Relaxed structures from a DFT study of ClF3 adsorbed on Si0.5Ge0.5(100)-(2×1), with one H on each dimer atom

They can include metastable forms and reference structures, such as a clean host or a free molecule. Learned potentials proposed many of the starting structures, and made any amorphous part.

A slab (ClF3Ge28H24Si28), relaxed in r2SCAN+rVV10 with the first 32 atoms held:
84
Lattice="11.0667 0 0 0 11.0667 0 0 0 32" pbc="T T F"
H 3.598 0.842 5.015
H 9.121 0.841 5.006
H 4.704 1.916 5.021
H 10.257 1.954 5.036
H 0.807 3.582 5.037
H 6.372 3.599 5.017
H 1.93 4.685 5.029
H 7.483 4.721 5.046
H 9.133 6.326 5.044
H 3.584 6.371 5
H 4.724 7.489 5.036
H 10.237 7.505 5.044
H 0.831 9.102 5.049
H 6.342 9.119 5.042
H 1.928 10.234 5.017
H 7.467 10.225 5.018
Ge 2.767 0 5.959
Ge 8.3 0 5.959
Si 0 2.767 5.959
Ge 5.533 2.767 5.959
Ge 2.767 5.533 5.959
Si 8.3 5.533 5.959
Si 0 8.3 5.959
Si 5.533 8.3 5.959
Si 1.383 1.383 7.343
Ge 6.917 1.383 7.343
Si 4.15 4.15 7.343
Ge 9.683 4.15 7.343
Si 1.383 6.917 7.343
Si 6.917 6.917 7.343
Ge 4.15 9.683 7.343
Ge 9.683 9.683 7.343
Si 2.724 2.803 8.673
Si 0.052 5.511 8.703
Ge 5.535 5.533 8.721
Ge 2.754 8.278 8.742
Si 8.259 8.303 8.687
Si 5.549 11.045 8.715
Ge 11.06 0.05 8.76
Ge 8.331 2.742 8.788
Ge 4.125 1.389 9.988
Ge 9.661 6.894 9.985
Si 1.37 4.124 10.131
Si 6.931 4.162 10.064
Si 1.394 9.706 10.052
Si 9.712 1.401 10.234
Ge 4.161 6.917 10.22
Ge 6.909 9.667 10.168
Si 2.759 -0.001 11.355
Ge 5.526 2.786 11.376
Si 8.278 5.542 11.362
Ge 11.044 8.336 11.354
Ge 8.33 -0.001 11.64
Si 0.033 2.772 11.581
Ge 2.742 5.474 11.609
Si 5.548 8.296 11.635
Si 1.463 1.307 12.828
Si 4.115 9.792 12.82
Ge 6.822 1.445 12.937
Ge 9.629 4.239 12.858
Si 6.99 6.832 12.853
Ge 1.272 6.94 12.9
Si 9.765 9.609 12.91
Ge 4.227 4.085 12.973
Ge 2.219 8.892 13.963
Si 4.987 0.472 14.126
Si 6.066 5.08 14.136
Si 10.517 6.052 14.145
Ge 8.795 7.784 14.128
Si 0.479 10.623 14.066
Ge 3.252 2.195 14.169
Ge 7.775 3.327 14.166
F 2.884 5.926 15.111
H 5.341 0.028 15.504
H 5.755 5.486 15.532
H 10.88 5.666 15.537
H 2.649 8.398 15.471
H 0.19 10.976 15.485
H 2.818 2.527 15.6
H 8.193 2.974 15.601
H 8.37 8.162 15.553
Cl 3.302 7.123 16.444
F 3.932 5.838 17.445
F 3.686 8.29 17.662

A slab (ClF3Ge28H24Si28), relaxed in r2SCAN+rVV10 with the first 32 atoms held:
84
Lattice="11.0667 0 0 0 11.0667 0 0 0 32" pbc="T T F"
H 3.598 0.842 5.015
H 9.121 0.841 5.006
H 4.704 1.916 5.021
H 10.257 1.954 5.036
H 0.807 3.582 5.037
H 6.372 3.599 5.017
H 1.93 4.685 5.029
H 7.483 4.721 5.046
H 9.133 6.326 5.044
H 3.584 6.371 5
H 4.724 7.489 5.036
H 10.237 7.505 5.044
H 0.831 9.102 5.049
H 6.342 9.119 5.042
H 1.928 10.234 5.017
H 7.467 10.225 5.018
Ge 2.767 0 5.959
Ge 8.3 0 5.959
Si 0 2.767 5.959
Ge 5.533 2.767 5.959
Ge 2.767 5.533 5.959
Si 8.3 5.533 5.959
Si 0 8.3 5.959
Si 5.533 8.3 5.959
Si 1.383 1.383 7.343
Ge 6.917 1.383 7.343
Si 4.15 4.15 7.343
Ge 9.683 4.15 7.343
Si 1.383 6.917 7.343
Si 6.917 6.917 7.343
Ge 4.15 9.683 7.343
Ge 9.683 9.683 7.343
Si 2.729 2.806 8.674
Si 0.051 5.51 8.703
Ge 5.528 5.537 8.72
Ge 2.752 8.28 8.744
Si 8.258 8.303 8.685
Si 5.551 11.047 8.716
Ge 11.065 0.043 8.76
Ge 8.332 2.74 8.787
Ge 4.114 1.376 9.991
Ge 9.67 6.906 9.983
Si 1.371 4.123 10.131
Si 6.932 4.167 10.055
Si 1.397 9.705 10.062
Si 9.719 1.4 10.227
Ge 4.159 6.921 10.226
Ge 6.905 9.662 10.167
Si 8.268 5.558 11.346
Ge 5.528 2.789 11.366
Ge 11.054 8.326 11.366
Si 2.757 11.065 11.372
Si 0.051 2.754 11.575
Ge 2.721 5.492 11.616
Si 5.53 8.315 11.644
Ge 8.355 11.045 11.628
Ge 9.669 4.253 12.816
Si 6.987 6.854 12.842
Si 4.07 9.775 12.843
Si 1.447 1.287 12.852
Ge 6.809 1.39 12.915
Ge 1.281 6.983 12.931
Si 9.788 9.605 12.921
Ge 4.203 4.069 12.959
Ge 7.751 3.354 13.992
Si 4.972 0.457 14.126
Si 6.033 5.104 14.108
Si 10.516 6.051 14.142
Ge 8.796 7.785 14.126
Ge 2.258 8.87 14.129
Si 0.507 10.588 14.098
Ge 3.239 2.18 14.176
F 10.767 2.657 14.98
H 5.364 0.041 15.503
H 8.34 2.979 15.491
H 5.755 5.463 15.527
H 10.844 5.634 15.532
H 0.173 10.957 15.499
H 2.829 2.53 15.609
H 8.364 8.154 15.551
H 2.669 8.518 15.566
Cl 9.651 2.4 16.43
F 10.991 1.815 17.402
F 8.559 2.171 17.749

A slab (ClF3Ge28H24Si28), relaxed in r2SCAN+rVV10 with the first 32 atoms held:
84
Lattice="11.0667 0 0 0 11.0667 0 0 0 32" pbc="T T F"
H 3.598 0.842 5.015
H 9.121 0.841 5.006
H 4.704 1.916 5.021
H 10.257 1.954 5.036
H 0.807 3.582 5.037
H 6.372 3.599 5.017
H 1.93 4.685 5.029
H 7.483 4.721 5.046
H 9.133 6.326 5.044
H 3.584 6.371 5
H 4.724 7.489 5.036
H 10.237 7.505 5.044
H 0.831 9.102 5.049
H 6.342 9.119 5.042
H 1.928 10.234 5.017
H 7.467 10.225 5.018
Ge 2.767 0 5.959
Ge 8.3 0 5.959
Si 0 2.767 5.959
Ge 5.533 2.767 5.959
Ge 2.767 5.533 5.959
Si 8.3 5.533 5.959
Si 0 8.3 5.959
Si 5.533 8.3 5.959
Si 1.383 1.383 7.343
Ge 6.917 1.383 7.343
Si 4.15 4.15 7.343
Ge 9.683 4.15 7.343
Si 1.383 6.917 7.343
Si 6.917 6.917 7.343
Ge 4.15 9.683 7.343
Ge 9.683 9.683 7.343
Si 2.725 2.806 8.674
Si 0.049 5.514 8.703
Ge 5.532 5.533 8.721
Ge 2.754 8.279 8.74
Si 8.26 8.302 8.689
Si 5.554 11.043 8.715
Ge 11.064 0.046 8.761
Ge 8.328 2.741 8.787
Ge 4.118 1.379 9.982
Ge 9.664 6.898 9.989
Si 1.364 4.124 10.132
Si 6.935 4.17 10.064
Si 1.392 9.698 10.056
Si 9.714 1.402 10.225
Ge 4.165 6.923 10.219
Ge 6.911 9.665 10.174
Ge 5.545 2.757 11.366
Si 8.287 5.54 11.366
Ge 11.053 8.321 11.365
Si 2.774 11.05 11.353
Si 0.024 2.774 11.576
Ge 2.717 5.504 11.605
Si 5.546 8.298 11.643
Ge 8.353 11.056 11.637
Si 1.424 1.281 12.804
Si 7.003 6.84 12.848
Si 4.084 9.761 12.834
Ge 6.857 1.443 12.945
Ge 4.249 4.123 12.929
Ge 9.64 4.241 12.867
Ge 1.281 6.985 12.935
Si 9.791 9.608 12.918
Ge 3.304 2.148 13.987
Si 5.035 0.423 14.107
Si 6.092 5.077 14.126
Ge 8.811 7.784 14.127
Ge 2.271 8.87 14.128
Si 0.521 10.586 14.084
Ge 7.802 3.323 14.185
Si 10.528 6.045 14.155
F 0.319 2.876 14.934
H 5.321 0.06 15.523
H 2.731 2.518 15.491
H 5.708 5.489 15.507
H 8.373 8.163 15.549
H 0.186 11.002 15.474
H 8.204 2.977 15.623
H 10.862 5.673 15.556
H 2.679 8.528 15.568
Cl 1.394 3.043 16.429
F 0.029 3.58 17.388
F 2.449 3.188 17.789

A slab (ClF3Ge28H24Si28), relaxed in r2SCAN+rVV10 with the first 32 atoms held:
84
Lattice="11.0667 0 0 0 11.0667 0 0 0 32" pbc="T T F"
H 3.598 0.842 5.015
H 9.121 0.841 5.006
H 4.704 1.916 5.021
H 10.257 1.954 5.036
H 0.807 3.582 5.037
H 6.372 3.599 5.017
H 1.93 4.685 5.029
H 7.483 4.721 5.046
H 9.133 6.326 5.044
H 3.584 6.371 5
H 4.724 7.489 5.036
H 10.237 7.505 5.044
H 0.831 9.102 5.049
H 6.342 9.119 5.042
H 1.928 10.234 5.017
H 7.467 10.225 5.018
Ge 2.767 0 5.959
Ge 8.3 0 5.959
Si 0 2.767 5.959
Ge 5.533 2.767 5.959
Ge 2.767 5.533 5.959
Si 8.3 5.533 5.959
Si 0 8.3 5.959
Si 5.533 8.3 5.959
Si 1.383 1.383 7.343
Ge 6.917 1.383 7.343
Si 4.15 4.15 7.343
Ge 9.683 4.15 7.343
Si 1.383 6.917 7.343
Si 6.917 6.917 7.343
Ge 4.15 9.683 7.343
Ge 9.683 9.683 7.343
Si 2.729 2.806 8.674
Si 0.051 5.511 8.703
Ge 5.528 5.537 8.72
Ge 2.752 8.28 8.744
Si 8.258 8.303 8.685
Si 5.551 11.047 8.716
Ge 11.065 0.043 8.76
Ge 8.332 2.74 8.787
Ge 4.114 1.376 9.991
Ge 9.67 6.907 9.983
Si 1.371 4.123 10.131
Si 6.932 4.167 10.055
Si 1.397 9.705 10.061
Si 9.719 1.4 10.227
Ge 4.159 6.921 10.226
Ge 6.905 9.662 10.168
Si 8.268 5.558 11.346
Ge 5.529 2.789 11.366
Ge 11.055 8.326 11.366
Si 2.757 11.065 11.371
Si 0.051 2.754 11.575
Ge 2.722 5.492 11.617
Si 5.53 8.314 11.644
Ge 8.355 11.045 11.628
Ge 9.669 4.253 12.815
Si 6.987 6.853 12.842
Si 4.07 9.775 12.842
Si 1.448 1.287 12.851
Ge 6.81 1.391 12.916
Ge 1.281 6.983 12.931
Si 9.789 9.606 12.922
Ge 4.205 4.069 12.959
Ge 7.754 3.353 13.997
Si 4.973 0.456 14.126
Si 6.036 5.103 14.109
Si 10.517 6.051 14.141
Ge 8.797 7.785 14.126
Ge 2.258 8.87 14.13
Si 0.508 10.589 14.098
Ge 3.24 2.18 14.176
F 10.778 2.658 14.968
H 5.363 0.04 15.503
H 8.348 2.977 15.493
H 5.757 5.463 15.528
H 10.844 5.633 15.532
H 0.172 10.961 15.498
H 2.829 2.529 15.609
H 8.365 8.153 15.551
H 2.67 8.518 15.566
Cl 9.682 2.439 16.439
F 11.039 1.893 17.407
F 8.612 2.245 17.781

A slab (ClF3Ge28H24Si28), relaxed in r2SCAN+rVV10 with the first 32 atoms held:
84
Lattice="11.0667 0 0 0 11.0667 0 0 0 32" pbc="T T F"
H 3.598 0.842 5.015
H 9.121 0.841 5.006
H 4.704 1.916 5.021
H 10.257 1.954 5.036
H 0.807 3.582 5.037
H 6.372 3.599 5.017
H 1.93 4.685 5.029
H 7.483 4.721 5.046
H 9.133 6.326 5.044
H 3.584 6.371 5
H 4.724 7.489 5.036
H 10.237 7.505 5.044
H 0.831 9.102 5.049
H 6.342 9.119 5.042
H 1.928 10.234 5.017
H 7.467 10.225 5.018
Ge 2.767 0 5.959
Ge 8.3 0 5.959
Si 0 2.767 5.959
Ge 5.533 2.767 5.959
Ge 2.767 5.533 5.959
Si 8.3 5.533 5.959
Si 0 8.3 5.959
Si 5.533 8.3 5.959
Si 1.383 1.383 7.343
Ge 6.917 1.383 7.343
Si 4.15 4.15 7.343
Ge 9.683 4.15 7.343
Si 1.383 6.917 7.343
Si 6.917 6.917 7.343
Ge 4.15 9.683 7.343
Ge 9.683 9.683 7.343
Si 2.73 2.809 8.674
Si 0.04 5.517 8.71
Ge 5.542 5.535 8.723
Ge 2.74 8.284 8.747
Si 8.253 8.306 8.694
Si 5.555 11.039 8.72
Ge 0.013 0.016 8.775
Ge 8.334 2.763 8.776
Ge 4.118 1.377 9.98
Ge 9.627 6.882 10.002
Si 1.37 4.126 10.117
Si 6.957 4.182 10.076
Si 1.37 9.645 10.125
Si 9.731 1.429 10.175
Ge 4.151 6.918 10.195
Ge 6.899 9.654 10.187
Ge 5.545 2.81 11.363
Si 2.777 11.046 11.362
Si 8.298 5.545 11.45
Ge 10.963 8.264 11.465
Ge 8.333 0.08 11.565
Si 0.048 2.766 11.56
Ge 2.723 5.513 11.598
Si 5.503 8.275 11.656
Si 1.487 1.307 12.803
Si 4.085 9.775 12.848
Ge 6.854 1.493 12.916
Ge 4.248 4.119 12.913
Ge 9.722 4.255 12.876
Si 6.915 6.797 12.906
Si 9.757 9.761 12.865
Ge 1.245 6.916 13.003
Si 5.031 0.465 14.108
Ge 3.317 2.195 14.133
Ge 8.365 8.313 14.136
Ge 2.248 8.888 14.131
Si 0.523 10.633 14.078
Ge 7.928 3.283 14.236
H 1.188 3.889 14.201
Si 6.562 5.246 14.712
Si 1.03 5.257 14.738
F 9.674 7.373 14.855
H 7.633 8.95 15.328
H 5.259 5.066 15.398
F 2.465 5.571 15.407
H 5.403 0.05 15.491
H 0.156 11.054 15.46
H 2.869 2.499 15.569
H 8.429 2.708 15.57
H 2.636 8.577 15.582
F 7.455 5.954 15.868
Cl 10.834 5.169 16.33
